Relaxed structures from a DFT study of a vacancy of Mo in free-standing monolayer MoSSe (Janus 2H)

They can include metastable forms and reference structures, such as a clean host or a free molecule. Learned potentials proposed many of the starting structures, and made any amorphous part.

A slab (Mo35S36Se36, charge -2, net moment 2 μB), relaxed in rev-vdW-DF2:
107
Lattice="19.416 0 0 -9.708 16.8147 0 0 0 19" pbc="T T F"
Se 6.431 1.875 7.727
Se 9.708 1.874 7.698
Se 12.985 1.875 7.727
Se 8.077 4.672 7.701
Se 11.339 4.672 7.701
Se -3.218 7.449 7.722
Se 3.218 7.449 7.722
Se 6.464 7.469 7.699
Se 9.708 7.48 7.69
Se 12.952 7.469 7.699
Se -4.842 10.267 7.686
Se -1.611 10.255 7.695
Se 1.611 10.255 7.695
Se 4.843 10.268 7.686
Se 8.093 10.298 7.694
Se 11.323 10.298 7.694
Se -6.45 13.083 7.701
Se -3.225 13.072 7.684
Se 0 13.068 7.682
Se 3.225 13.072 7.684
Se 6.451 13.083 7.701
Se 9.708 13.15 7.742
Se -8.021 15.881 7.737
Se -4.853 15.891 7.731
Se -1.618 15.882 7.689
Se 1.618 15.882 7.688
Se 4.853 15.891 7.73
Se 8.023 15.882 7.738
Se 3.107 1.857 7.846
Se 16.308 1.858 7.846
Se -1.572 4.599 7.841
Se 1.572 4.599 7.84
Se 4.815 4.655 7.751
Se 14.6 4.655 7.751
Se 0 7.428 7.761
Se -0.002 0.942 9.376
Mo 8.087 2.805 9.406
Mo 11.329 2.805 9.406
Mo 6.468 5.609 9.417
Mo 9.708 5.61 9.397
Mo 12.947 5.609 9.417
Mo -4.846 8.411 9.404
Mo -1.618 8.416 9.43
Mo 1.618 8.416 9.43
Mo 4.846 8.412 9.404
Mo 8.089 8.418 9.394
Mo 11.327 8.418 9.394
Mo -6.448 11.198 9.398
Mo -3.222 11.204 9.393
Mo 0 11.206 9.396
Mo 3.222 11.204 9.393
Mo 6.448 11.198 9.397
Mo 9.708 11.233 9.405
Mo -8.023 14.006 9.438
Mo -4.814 13.994 9.408
Mo -1.606 14.004 9.391
Mo 1.606 14.004 9.391
Mo 4.814 13.995 9.408
Mo 8.024 14.007 9.438
Mo -3.203 16.805 9.421
Mo 0 16.808 9.395
Mo 3.204 16.805 9.42
Mo 4.841 2.799 9.469
Mo 14.575 2.799 9.468
Mo -3.231 5.63 9.475
Mo 0 5.62 9.532
Mo 3.231 5.63 9.475
Mo -6.405 16.774 9.506
Mo 6.405 16.774 9.505
Mo -1.64 2.889 9.672
Mo 1.64 2.889 9.672
S 9.708 1.864 10.929
S 8.097 4.676 10.936
S 11.319 4.676 10.936
S 6.477 7.488 10.934
S 9.708 7.484 10.924
S 12.939 7.488 10.934
S -4.839 10.276 10.933
S -1.614 10.293 10.943
S 1.614 10.293 10.943
S 4.84 10.276 10.933
S 8.087 10.287 10.927
S 11.329 10.287 10.927
S -6.418 13.04 10.948
S 6.418 13.041 10.948
S -3.203 13.06 10.937
S 0 13.071 10.929
S 3.204 13.06 10.936
S 9.708 13.115 10.938
S -1.592 15.863 10.939
S 1.592 15.863 10.939
S 6.496 1.864 10.958
S 12.92 1.864 10.958
S 4.873 4.686 10.978
S 14.543 4.686 10.978
S -3.25 7.516 10.97
S 0 7.533 10.995
S 3.25 7.517 10.97
S -7.991 15.821 10.965
S -4.766 15.835 10.978
S 4.766 15.835 10.978
S 7.991 15.822 10.965
S 3.291 1.837 11.064
S 16.125 1.837 11.064
S -1.662 4.791 11.11
S 1.662 4.791 11.11
S 0 2.096 11.318
